Relaxed crystal structures

CaCo2B2N (I4/mmm), relaxed in r2SCAN:
{"group": "I4/mmm", "cell": {"a": 3.447, "c": 10.457}, "sites": [["Ca", "2a", 0, 0, 0], ["Co", "4d", 0, 0.5, 0.25], ["B", "4e", 0, 0, 0.3628], ["N", "2b", 0, 0, 0.5]]}

CoAlB4 (Cmmm), relaxed in r2SCAN:
{"group": "Cmmm", "cell": {"a": 7.091, "b": 8.853, "c": 3.111}, "sites": [["Al", "4i", 0, 0.303, 0], ["Co", "4g", 0.1877, 0, 0], ["B", "4h", 0.3812, 0, 0.5], ["B", "4j", 0, 0.0963, 0.5], ["B", "8q", 0.223, 0.1592, 0.5]]}

MnCoB4 (Pmn21), relaxed in r2SCAN:
{"group": "Pmn2_1", "cell": {"a": 4.793, "b": 4.805, "c": 3.747}, "sites": [["Mn", "2a", 0, 0.7685, 0.6], ["Co", "2a", 0, 0.2705, 0.8507], ["B", "4b", 0.1794, 0.908, 0.0811], ["B", "4b", 0.1823, 0.4131, 0.3679]]}

TiCoB4 (Cmmm), relaxed in r2SCAN:
{"group": "Cmmm", "cell": {"a": 7.023, "b": 8.931, "c": 3.072}, "sites": [["Ti", "4i", 0, 0.3016, 0], ["Co", "4g", 0.1805, 0, 0], ["B", "4h", 0.3807, 0, 0.5], ["B", "4j", 0, 0.0957, 0.5], ["B", "8q", 0.2266, 0.1592, 0.5]]}

MgTiCo2B8 (Amm2), relaxed in r2SCAN:
{"group": "Amm2", "cell": {"a": 3.112, "b": 7.056, "c": 8.976}, "sites": [["Ti", "2a", 0, 0, 0.301], ["Mg", "2a", 0, 0, 0.7015], ["Co", "4d", 0, 0.1812, 0.0075], ["B", "4e", 0.5, 0.3795, 0.003], ["B", "2b", 0.5, 0, 0.0987], ["B", "2b", 0.5, 0, 0.9101], ["B", "4e", 0.5, 0.224, 0.1644], ["B", "4e", 0.5, 0.2263, 0.847]]}

LiTaCo2B8 (Amm2), relaxed in r2SCAN:
{"group": "Amm2", "cell": {"a": 3.096, "b": 7.039, "c": 8.954}, "sites": [["Ta", "2a", 0, 0, 0.301], ["Li", "2a", 0, 0, 0.6967], ["Co", "4d", 0, 0.1807, 0.0066], ["B", "4e", 0.5, 0.3804, 0.0031], ["B", "2b", 0.5, 0, 0.095], ["B", "2b", 0.5, 0, 0.9041], ["B", "4e", 0.5, 0.2283, 0.1625], ["B", "4e", 0.5, 0.2273, 0.8454]]}

LiMoCo2B8 (Amm2), relaxed in r2SCAN:
{"group": "Amm2", "cell": {"a": 3.025, "b": 7.052, "c": 8.99}, "sites": [["Mo", "2a", 0, 0, 0.301], ["Li", "2a", 0, 0, 0.6961], ["Co", "4d", 0, 0.178, 0.0054], ["B", "4e", 0.5, 0.3814, 0.0029], ["B", "2b", 0.5, 0, 0.0978], ["B", "2b", 0.5, 0, 0.9052], ["B", "4e", 0.5, 0.23, 0.1628], ["B", "4e", 0.5, 0.2295, 0.8447]]}

MnCoB4 (P21/m), relaxed in r2SCAN:
{"group": "P2_1/m", "cell": {"a": 4.798, "b": 4.807, "c": 3.748, "beta": 90.12}, "sites": [["Mn", "2e", 0.0208, 0.25, 0.6181], ["Co", "2e", 0.5211, 0.25, 0.8646], ["B", "4f", 0.1533, 0.0721, 0.1043], ["B", "4f", 0.6703, 0.0688, 0.3867]]}

LiNbCo2B8 (Amm2), relaxed in r2SCAN:
{"group": "Amm2", "cell": {"a": 3.099, "b": 7.046, "c": 8.974}, "sites": [["Nb", "2a", 0, 0, 0.301], ["Li", "2a", 0, 0, 0.6966], ["Co", "4d", 0, 0.18, 0.007], ["B", "4e", 0.5, 0.3802, 0.0035], ["B", "2b", 0.5, 0, 0.0952], ["B", "2b", 0.5, 0, 0.9045], ["B", "4e", 0.5, 0.2286, 0.1628], ["B", "4e", 0.5, 0.2273, 0.8459]]}

VCoB4 (R-3m), relaxed in r2SCAN:
{"group": "R-3m", "cell": {"a": 3, "c": 35.139}, "sites": [["V", "6c", 0, 0, 0.0436], ["Co", "6c", 0, 0, 0.12], ["B", "6c", 0, 0, 0.3336], ["B", "6c", 0, 0, 0.4178], ["B", "6c", 0, 0, 0.2469], ["B", "6c", 0, 0, 0.1764]]}

VCoB4 (R3m), relaxed in r2SCAN:
{"group": "R3m", "cell": {"a": 2.969, "c": 18.582}, "sites": [["V", "3a", 0, 0, 0.08], ["Co", "3a", 0, 0, 0.9352], ["B", "3a", 0, 0, 0.194], ["B", "3a", 0, 0, 0.8275], ["B", "3a", 0, 0, 0.3366], ["B", "3a", 0, 0, 0.6704]]}

VCoB4 (P2/m), relaxed in r2SCAN:
{"group": "P2/m", "cell": {"a": 5.197, "b": 2.999, "c": 11.831, "beta": 98.48}, "sites": [["V", "2m", 0.0408, 0, 0.1306], ["V", "2n", 0.4529, 0.5, 0.8691], ["Co", "2m", 0.1367, 0, 0.3609], ["Co", "2n", 0.3955, 0.5, 0.6399], ["B", "2m", 0.1732, 0, 0.5323], ["B", "2m", 0.2426, 0, 0.7339], ["B", "2m", 0.3335, 0, 0.0007], ["B", "2m", 0.4174, 0, 0.2497], ["B", "2n", 0.0806, 0.5, 0.7427], ["B", "2n", 0.1665, 0.5, 0.9994], ["B", "2n", 0.2507, 0.5, 0.254], ["B", "2n", 0.3192, 0.5, 0.4723]]}
